Relaxed structures: amorphous Mo47N33W20

A learned potential made each cell by melting and quenching, and DFT then relaxed it at 0 K.

A cell of the glass, with its volume free (Mo46N32W20), relaxed in r2SCAN:
98
Lattice="10.8402 0 0 0 10.8402 0 0 0 10.8402" pbc="T T T"
W 7.498 6.488 0.161
Mo 4.839 3.264 0.404
N 5.596 7.148 0.538
N 1.126 10.538 0.576
N 3.298 4.645 0.662
Mo 7.739 3.641 0.848
N 3.122 1.799 0.895
W 10.257 7.618 0.998
W 4.631 0.324 1.119
Mo 2.375 8.973 1.133
Mo 8.109 9.313 1.498
W 9.421 1.275 1.601
Mo 2.121 6.082 1.635
Mo 0.117 3.385 1.701
N 8.06 7.267 1.994
W 1.625 1.201 2.149
Mo 0.05 9.897 2.205
Mo 3.015 3.405 2.342
W 9.047 5.505 2.421
Mo 5.81 6.644 2.519
N 3.82 6.669 2.646
Mo 6.725 0.691 2.813
Mo 5.963 3.788 2.913
N 4.685 0.332 3.152
Mo 5.518 9.13 3.378
N 7.557 9.659 3.442
Mo 2.959 10.035 3.421
W 8.512 2.959 3.471
N 10.22 4.136 3.537
W 10.809 7.599 3.739
Mo 1.103 5.214 3.773
N 4.187 3.188 3.891
N 6.662 2.267 4.01
Mo 2.683 7.611 4.015
Mo 9.117 0.223 4.11
Mo 7.944 7.409 4.073
Mo 4.071 5.32 4.218
N 10.312 9.473 4.211
Mo 0.356 2.478 4.44
W 3.166 1.553 4.627
Mo 0.971 10.714 4.864
Mo 6.905 5.051 4.967
N 9.274 1.903 5.16
Mo 9.634 5.218 5.248
N 2.367 5.731 5.36
N 4.957 9.356 5.399
Mo 7.057 9.636 5.44
W 5.435 7.338 5.496
N 9.774 7.173 5.577
Mo 7.141 1.391 5.763
Mo 2.243 3.744 5.818
N 1.61 1.647 5.947
Mo 4.992 3.146 5.853
N 5.14 5.325 5.991
W 9.737 9.031 6.254
Mo 4.831 0.324 6.419
Mo 0.963 6.875 6.353
N 6.915 3.363 6.542
Mo 3.298 8.724 6.562
N 0.383 10.377 6.846
Mo 9.058 3.016 6.897
Mo 8.028 6.779 6.871
N 8.985 4.986 7.233
N 7.925 8.8 7.266
W 2.286 0.294 7.428
N 8.215 1.263 7.59
Mo 1.002 2.79 7.769
N 2.285 7.393 7.84
Mo 5.512 5.098 7.943
Mo 10.095 0.632 8.074
W 10.755 5.033 8.131
Mo 2.797 5.38 8.056
Mo 5.894 8.103 8.126
W 0.746 8.92 8.236
W 6.455 2.292 8.262
Mo 3.769 2.688 8.291
W 7.612 10.394 8.434
N 7.171 6.601 8.797
Mo 4.824 0.028 9.009
N 3.038 0.974 9.115
Mo 7.932 4.583 9.074
W 3.543 8.463 9.185
Mo 8.772 8.028 9.294
N 7.84 2.611 9.844
Mo 9.892 2.755 9.831
Mo 1.226 6.843 9.881
N 10.706 8.443 9.97
Mo 1.498 1.426 10.221
Mo 1.828 4.098 10.218
N 5.376 1.589 10.316
W 4.439 5.809 10.338
N 6.303 4.733 10.442
Mo 9.992 10.373 10.357
W 6.034 9.032 10.735
N 3.989 9.713 10.719
W 7.236 0.845 10.795
Mo 10.124 5.173 10.762
N 2.953 7.271 10.824

A cell of the glass, with its volume free (Mo48N34W20), relaxed in r2SCAN:
102
Lattice="10.9943 0 0 0 10.9943 0 0 0 10.9943" pbc="T T T"
Mo 5.282 6.804 0.199
Mo 0.687 3.09 0.252
N 1.905 4.688 0.432
Mo 5.791 1.536 0.526
N 9.639 3.586 0.688
N 0.698 0.985 0.846
N 4.749 5.031 0.949
N 9.758 7.365 0.873
W 8.546 1.986 1.005
W 1.723 10.227 0.981
Mo 3.412 3.451 1.224
N 1.549 7.192 1.248
N 6.784 7.834 1.223
Mo 6.501 4.162 1.738
Mo 9.326 5.328 1.677
N 3.549 9.451 1.738
W 10.111 10.955 1.8
Mo 8.514 8.895 2.019
Mo 3.877 0.464 2.059
N 6.93 2.076 2.088
Mo 1.3 5.313 2.243
W 0.073 8.227 2.299
Mo 5.442 8.931 2.257
Mo 1.438 1.78 2.556
W 4.229 5.623 2.815
Mo 2.837 7.825 2.8
N 3.357 2.267 2.877
W 7.07 6.508 2.915
N 6.854 10.123 3.061
W 5.371 2.39 3.349
N 0.084 0.541 3.523
Mo 7.818 0.82 3.59
N 9.074 2.441 3.584
Mo 10.633 3.732 3.597
W 1.657 10.265 3.739
N 2.317 5.832 3.961
W 9.527 6.858 4.07
Mo 2.676 3.72 4.238
W 8.005 4.141 4.159
W 5.149 7.657 4.486
Mo 7.633 8.948 4.548
Mo 10.05 10.007 4.477
Mo 5.374 10.576 4.551
N 3.33 10.759 4.712
Mo 1.208 7.62 4.793
W 5.484 4.68 4.886
Mo 0.767 1.575 5.213
N 4.492 2.827 5.163
N 0.823 3.72 5.182
Mo 9.223 2.011 5.621
Mo 3.3 6.177 5.684
W 7.348 6.386 5.817
Mo 3.291 9.047 5.855
Mo 6.254 1.958 5.988
Mo 3.4 1.35 6.126
Mo 10.23 4.812 6.123
N 9.395 6.64 6.074
Mo 7.683 10.772 6.347
W 10.365 8.398 6.541
N 1.381 8.53 6.774
N 1.496 0.575 6.887
Mo 1.755 4.183 6.868
N 5.966 5.163 6.886
W 5.828 8.519 6.928
Mo 7.534 3.843 7.132
Mo 10.503 0.033 7.183
N 9.52 3.306 7.21
N 4.843 1.872 7.554
N 7.377 7.412 7.61
W 4.613 3.893 7.672
N 3.107 5.534 7.675
N 3.992 8.991 7.798
N 6.768 9.977 7.927
Mo 1.152 6.755 7.98
Mo 4.948 10.915 8.135
Mo 9.104 6.476 8.183
Mo 2.309 10.229 8.223
Mo 1.53 1.961 8.393
Mo 8.5 9.023 8.436
W 8.971 1.922 8.59
Mo 3.996 7.09 8.583
N 10.453 7.962 8.602
Mo 10.671 4.21 8.796
Mo 6.341 6.123 8.751
N 9.373 10.894 8.932
Mo 6.385 1.978 8.988
N 10.828 2.318 9.511
Mo 2.507 4.53 9.519
N 9.601 5.579 9.917
Mo 0.1 0.301 10.036
Mo 3.408 1.628 10.018
N 1.107 9.555 9.973
N 6.093 0.075 10.11
Mo 5.292 4.039 10.211
Mo 8.103 4.179 10.25
W 2.097 7.931 10.323
N 4.087 8.121 10.433
Mo 10.225 8.745 10.468
Mo 8.081 10.953 10.53
W 0.371 6.066 10.837
Mo 4.351 10.207 10.806
W 7.936 6.805 10.909

A cell of the glass, with its volume free (Mo46N32W20), relaxed in r2SCAN:
98
Lattice="10.8191 0 0 0 10.8191 0 0 0 10.8191" pbc="T T T"
Mo 6.597 1.81 0.011
Mo 9.444 3.392 0.018
W 1.301 1.997 0.265
Mo 3.369 6.518 0.314
Mo 5.507 8.601 0.592
Mo 4.001 0.29 0.67
N 1.725 7.796 0.658
N 9.128 8.086 0.681
N 0.354 3.828 0.939
Mo 8.641 6.147 1.011
Mo 0.172 9.004 1.197
W 9.297 0.818 1.322
Mo 0.736 6.112 1.33
N 4.574 7.29 1.864
Mo 1.655 0.183 1.971
Mo 2.171 4.068 1.953
N 7.069 5.41 1.953
W 6.402 10.717 2.011
W 7.586 3.411 2.096
W 2.861 8.658 2.09
Mo 4.861 2.574 2.302
Mo 8.472 8.842 2.526
N 10.161 6.09 2.706
Mo 0.312 2.375 2.828
N 3.958 4.452 2.81
N 9.065 2.137 2.887
N 6.628 1.857 3.021
Mo 5.583 5.474 3.32
Mo 3.072 6.375 3.314
W 3.982 0.241 3.542
Mo 5.367 8.355 3.49
Mo 0.245 7.783 3.72
W 8.413 6.08 3.792
Mo 10.521 10.383 3.834
N 1.395 0.989 3.87
N 5.804 10.338 3.943
N 7.429 7.97 3.989
Mo 7.933 0.639 4.084
Mo 0.569 5.078 4.124
N 4.386 2.195 4.292
Mo 9.244 3.234 4.574
Mo 2.522 9.014 4.642
W 6.456 3.084 4.678
Mo 3.516 4.079 4.815
N 6.825 5.211 4.87
Mo 1.281 2.654 5.175
N 9.587 5.122 5.242
Mo 8.789 9.061 5.262
Mo 4.188 7.02 5.732
N 3.384 10.668 5.671
Mo 6.753 7.124 5.773
Mo 1.697 6.605 5.921
W 5.273 9.795 5.936
N 1.844 4.491 5.952
N 7.329 10.328 5.952
N 10.33 10.586 5.988
N 7.89 3.04 6.241
Mo 1.497 0.465 6.297
W 4.238 1.748 6.273
Mo 9.568 1.575 6.418
W 5.515 4.796 6.478
W 9.638 6.74 6.48
W 6.918 1.27 6.723
Mo 0.355 8.827 6.69
Mo 10.798 4.388 6.95
N 8.114 7.872 7.044
Mo 3.004 9.161 7.32
W 2.737 3.631 7.62
N 3.358 7.074 7.606
Mo 7.28 9.467 7.961
N 0.945 0.6 8.175
W 8.053 3.472 8.218
N 6.279 4.672 8.418
Mo 5.131 0.053 8.545
Mo 0.126 2.443 8.545
Mo 7.278 6.536 8.505
W 1.556 6.812 8.522
W 5.375 2.796 8.552
Mo 4.957 8.15 8.619
N 0.932 8.801 8.703
Mo 4.231 5.501 8.802
W 2.712 1.254 8.895
N 9.157 9.803 8.939
Mo 9.625 5.42 9.081
Mo 8.373 1.05 9.18
Mo 9.901 7.98 9.572
Mo 1.381 4.481 9.832
N 6.785 8.184 9.767
W 0.203 10.492 9.818
N 4.663 1.532 9.972
N 4.516 9.608 10.046
N 0.325 6.242 10.145
Mo 2.572 9.071 10.083
N 10.143 1.502 10.32
Mo 6.729 4.717 10.563
Mo 3.824 3.304 10.685
N 4.767 5.113 10.749
W 7.989 9.632 10.723

A cell of the glass, with its volume free (Mo48N34W20), relaxed in r2SCAN:
102
Lattice="10.9099 0 0 0 10.9099 0 0 0 10.9099" pbc="T T T"
Mo 1.66 1.823 0.304
Mo 2.622 4.529 0.254
Mo 1.259 9.626 0.332
W 6.335 8.097 0.603
Mo 6.288 0.802 0.919
Mo 8.547 2.536 0.978
N 10.752 6.725 0.987
Mo 3.8 8.491 1.044
Mo 10.717 4.711 1.058
Mo 4.967 5.339 1.099
N 4.426 10.461 1.311
Mo 4.074 2.419 1.434
W 7.691 5.513 1.398
N 7.111 9.801 1.51
Mo 9.118 9.604 1.608
Mo 1.658 6.827 1.992
N 2.956 5.227 2.09
Mo 10.856 1.074 2.16
W 2.685 10.767 2.337
W 6.415 3.328 2.403
N 7.398 1.468 2.468
N 2.141 1.842 2.474
Mo 9.75 7.184 2.701
W 5.565 9.732 2.839
Mo 1.686 3.776 2.925
Mo 5.767 7.132 3.085
N 7.775 6.673 3.163
Mo 10.027 3.901 3.377
N 5.544 5.031 3.429
Mo 0.422 9.576 3.406
N 4.69 2.429 3.506
N 9.235 9.106 3.625
N 9.658 1.963 3.807
W 3.11 8.335 3.762
Mo 8.68 0.249 3.851
Mo 3.612 5.698 3.903
N 3.982 10.388 4.062
Mo 6.223 1.304 4.33
N 1.565 0.047 4.393
N 7.034 3.167 4.441
Mo 7.564 5.136 4.441
Mo 0.795 6.657 4.419
W 3.124 1.408 4.513
N 9.86 5.517 4.505
N 6.781 10.261 4.47
W 7.535 8.288 4.613
N 0.758 3.363 4.819
W 0.149 1.356 5.198
W 5.201 3.719 5.169
N 1.861 8.179 5.418
Mo 5.12 9.167 5.383
Mo 8.457 2.355 5.735
Mo 2.209 4.543 5.674
Mo 9.915 9.224 5.688
N 4.504 1.803 6.024
N 4.498 5.524 5.983
Mo 9.213 6.64 6.018
Mo 10.457 4.328 6.274
W 1.378 9.994 6.252
Mo 6.265 6.571 6.364
Mo 3.485 7.208 6.397
Mo 7.379 10.682 6.527
N 6.707 8.614 6.586
Mo 2.346 2.078 6.883
W 0.959 7.251 7.12
N 3.927 9.09 7.13
N 0.509 1.444 7.283
Mo 4.093 0.17 7.361
Mo 5.952 2.251 7.529
N 9.322 3.104 7.456
N 3.047 3.825 7.539
Mo 9.789 0.172 7.56
W 7.728 4.428 7.555
N 7.89 6.529 7.654
Mo 4.826 4.807 7.947
W 8.148 8.577 8.069
Mo 1.541 4.876 8.399
W 9.788 6.204 8.494
Mo 5.35 8.516 8.455
Mo 2.57 8.807 8.693
Mo 10.614 9.012 8.812
W 1.555 0.304 8.87
N 4.987 1.039 8.917
W 8.241 2.01 8.9
Mo 0.026 2.652 8.877
Mo 3.758 2.656 9.329
Mo 6.631 10.825 9.256
Mo 6.901 6.331 9.532
N 10.755 4.798 9.619
N 1.796 3.216 9.814
Mo 3.942 6.641 9.806
N 7.346 8.535 9.848
N 4.408 4.61 10.022
W 8.821 4.415 10.179
Mo 0.965 6.733 10.151
W 6.223 3.624 10.285
Mo 3.87 0.14 10.387
N 2.468 8.004 10.539
W 10.1 0.494 10.579
N 8.06 0.834 10.625
Mo 9.097 7.444 10.783
N 10.094 9.359 10.766

A cell of the glass, with its volume free (Mo46N32W20), relaxed in r2SCAN:
98
Lattice="10.8501 0 0 0 10.8501 0 0 0 10.8501" pbc="T T T"
Mo 6.793 5.979 0.048
N 8.848 6.3 0.135
Mo 1.723 6.516 0.224
W 4.438 10.106 0.222
Mo 8.697 2.057 0.361
N 8.38 9.183 0.472
N 9.999 3.524 0.727
N 0.983 8.335 0.875
Mo 3.546 2.427 0.954
Mo 4.272 5.555 1.25
Mo 1.927 0.362 1.305
N 5.633 0.393 1.452
Mo 6.534 3.769 1.521
N 0.385 5.689 1.572
Mo 9.872 10.102 1.623
N 8.299 0.65 1.688
N 1.519 2.459 1.728
Mo 5.416 7.876 1.716
Mo 8.232 7.56 1.827
Mo 2.853 8.44 1.873
Mo 9.159 5.094 1.999
Mo 2.031 4.445 2.225
Mo 7.148 9.923 2.177
W 0.084 7.493 2.465
Mo 10.514 2.869 2.676
Mo 6.651 1.666 2.789
Mo 4.26 0.267 2.989
W 6.389 5.826 3.135
Mo 4.565 3.37 3.315
N 5.503 9.336 3.402
Mo 9.082 0.946 3.582
Mo 1.959 1.672 3.601
W 1.366 9.824 3.819
N 2.803 8.287 3.922
W 8.061 3.849 4.122
N 1.929 5.341 4.082
Mo 3.663 6.39 4.069
Mo 9.106 6.596 4.249
W 9.285 9.257 4.287
N 0.136 8.066 4.444
N 3.663 2.011 4.519
Mo 0.193 4.518 4.488
W 6.823 8.085 4.455
N 6.317 2.777 4.617
N 9.476 2.613 4.702
Mo 6.756 10.654 4.82
N 5.555 6.414 4.916
Mo 4.205 9.412 5.089
Mo 2.766 3.767 5.32
N 1.53 0.325 5.357
W 0.239 1.894 5.582
Mo 5.385 4.482 5.575
N 9.391 5.14 5.601
W 1.856 7.792 5.685
N 5.233 0.315 6.035
N 0.744 3.699 6.221
Mo 8.915 0.127 6.344
Mo 3.326 0.957 6.253
W 6.404 1.986 6.493
Mo 7.781 5.858 6.508
N 1.071 6.213 6.607
W 4.975 7.246 6.707
N 6.858 4.176 6.964
Mo 7.364 8.681 7.202
N 0.957 8.833 7.219
Mo 0.962 0.062 7.422
N 8.12 1.78 7.399
Mo 2.989 5.645 7.364
Mo 10.463 5.042 7.471
W 1.701 2.935 7.832
Mo 3.103 9.05 7.796
W 4.379 2.93 7.898
W 5.193 10.671 8.014
Mo 9.836 8.994 8.078
Mo 9.911 2.152 8.321
Mo 5.663 5.284 8.338
N 5.297 8.566 8.301
N 9.862 0.094 8.371
W 0.995 7.119 8.451
Mo 7.593 3.404 8.674
Mo 8.557 6.614 8.84
Mo 7.841 0.413 8.912
N 0.083 3.745 8.956
N 2.665 6.19 9.315
W 2.999 0.923 9.371
W 4.291 7.456 9.786
N 6.176 10.514 9.841
N 4.282 2.625 9.936
Mo 3.006 4.23 9.887
W 7.027 8.63 10.015
Mo 10.784 0.287 10.188
N 4.863 5.472 10.181
W 1.856 9.305 10.201
Mo 10.475 5.233 10.326
Mo 5.931 1.601 10.499
N 7.162 3.379 10.531
Mo 10.042 8.104 10.536
W 0.822 2.671 10.632

A cell of the glass, with its volume free (Mo48N34W20), relaxed in r2SCAN:
102
Lattice="10.9572 0 0 0 10.9572 0 0 0 10.9572" pbc="T T T"
W 8.895 8.115 0.138
Mo 2.608 5.188 0.245
Mo 0.262 1.615 0.324
N 5.489 7.066 0.268
Mo 7.097 2.858 0.473
Mo 5.299 5.073 0.502
Mo 8.559 5.353 0.46
Mo 2.415 10.601 0.519
N 8.672 10.13 0.563
N 2.263 1.761 0.666
Mo 0.093 6.601 1.095
Mo 5.52 0.284 1.157
N 0.816 4.649 1.218
W 8.85 1.027 1.413
W 3.955 2.432 1.414
Mo 2.753 7.769 1.401
N 3.996 4.431 1.848
N 9.958 8.195 1.899
W 6.167 7.481 2.118
Mo 0.799 9.218 2.115
W 10.282 3.517 2.151
N 7.127 0.1 2.394
N 8.174 2.711 2.381
Mo 7.398 4.598 2.632
Mo 1.673 1.663 2.703
Mo 8.69 9.611 2.742
Mo 2.012 4.655 2.897
Mo 8.693 6.848 2.854
N 3.023 6.537 3.034
N 2.772 9.218 2.986
Mo 3.664 0.097 3.225
Mo 6.179 1.77 3.354
Mo 4.774 5.434 3.537
Mo 6.068 9.937 3.683
Mo 10.531 0.773 3.769
N 6.778 6.286 3.757
N 5.512 3.595 3.88
W 4.09 8.073 3.967
W 1.179 6.839 4.055
Mo 10.068 5.228 4.189
N 10.242 9.775 4.182
Mo 3.588 2.78 4.319
Mo 8.78 2.625 4.434
W 1.435 9.566 4.559
Mo 0.55 3.261 4.823
N 6.803 0.553 4.995
Mo 7.312 7.952 4.951
Mo 10.023 8.091 5.179
N 3.201 10.569 5.234
W 8.635 10.693 5.321
N 4.021 6.538 5.35
N 5.455 8.731 5.41
W 4.953 0.652 5.817
W 1.793 1.047 5.775
Mo 7.414 5.498 5.768
N 7.654 3.306 5.929
Mo 5.533 3.537 5.904
W 2.927 4.919 6.039
N 2.153 3.028 6.08
W 0.238 5.883 6.555
Mo 2.396 7.439 6.562
N 7.876 9.22 6.575
Mo 10.284 1.308 6.698
W 9.376 4.018 6.884
Mo 5.254 6.957 6.896
W 2.839 9.808 7.103
N 10.282 7.678 7.153
Mo 7.53 1.785 7.28
N 6.095 5.034 7.259
Mo 0.199 9.551 7.27
N 5.55 1.963 7.388
Mo 6.056 9.251 7.423
W 3.581 2.499 7.455
Mo 8.265 7.397 7.589
N 4.6 10.514 7.564
Mo 0.833 3.175 7.808
N 3.506 6.235 7.835
W 8.651 10.328 8.062
N 10.746 4.857 8.392
N 10.505 0.229 8.462
W 4.677 4.704 8.671
Mo 1.813 5.59 8.746
Mo 1.67 0.425 8.823
Mo 7.532 4.933 8.79
Mo 10.272 6.793 9.054
N 3.491 1.219 9.158
Mo 9.197 2.039 9.309
Mo 1.586 8.593 9.55
Mo 4.426 10.242 9.575
N 8.172 6.687 9.693
Mo 4 7.175 9.732
W 5.209 2.015 9.806
Mo 6.542 8.145 9.818
Mo 2.488 2.976 9.911
N 6.09 3.868 9.86
Mo 7.289 0.063 10.086
N 8.714 3.774 10.164
Mo 10.347 10.34 10.303
W 10.883 4.19 10.418
N 10.858 8.102 10.478
N 3.27 8.893 10.702
N 5.941 9.702 10.886
